Relaxed structures from a DFT study of gaseous Ga(vinyl)2; name: divinylgallium

They can include metastable forms and fragments. An ion may have rearranged or come apart. Learned potentials proposed many of the starting structures.

The neutral form of Ga(vinyl)2 (4 C, 1 Ga and 6 H atoms, doublet), relaxed in ωB97X-D3(BJ):
11
pbc="F F F"
Ga -0.374 -0.526 0.034
C 2.174 -1.878 0.442
C 1.582 -0.702 0.234
H 3.252 -1.979 0.552
H 1.603 -2.801 0.513
H 2.219 0.182 0.173
C -2.514 1.4 -0.409
C -1.198 1.242 -0.269
H -2.972 2.373 -0.577
H -3.199 0.556 -0.364
H -0.572 2.133 -0.329

The cation of Ga(vinyl)2 (4 C, 1 Ga and 6 H atoms, charge +1, singlet), relaxed in ωB97X-D3(BJ):
11
pbc="F F F"
Ga 0.168 0.447 -0.061
C -1.754 0.531 1.988
C -0.524 0.912 1.631
H -2.41 -0.053 1.349
H -2.158 0.799 2.961
H 0.093 1.493 2.312
C 1.493 -1.222 -1.894
C 0.843 -0.064 -1.747
H 1.669 -1.918 -1.079
H 1.884 -1.521 -2.863
H 0.694 0.596 -2.597

The anion of Ga(vinyl)2 (4 C, 1 Ga and 6 H atoms, charge -1, singlet), relaxed in ωB97X-D3(BJ):
11
pbc="F F F"
Ga 0.977 0.022 0.691
C -1.483 -0.297 2.408
C -1.053 -0.172 1.148
H -2.536 -0.399 2.691
H -0.775 -0.302 3.24
H -1.843 -0.177 0.384
C 1.769 0.305 -2.206
C 0.729 0.16 -1.378
H 2.788 0.356 -1.815
H 1.683 0.384 -3.294
H -0.254 0.121 -1.87
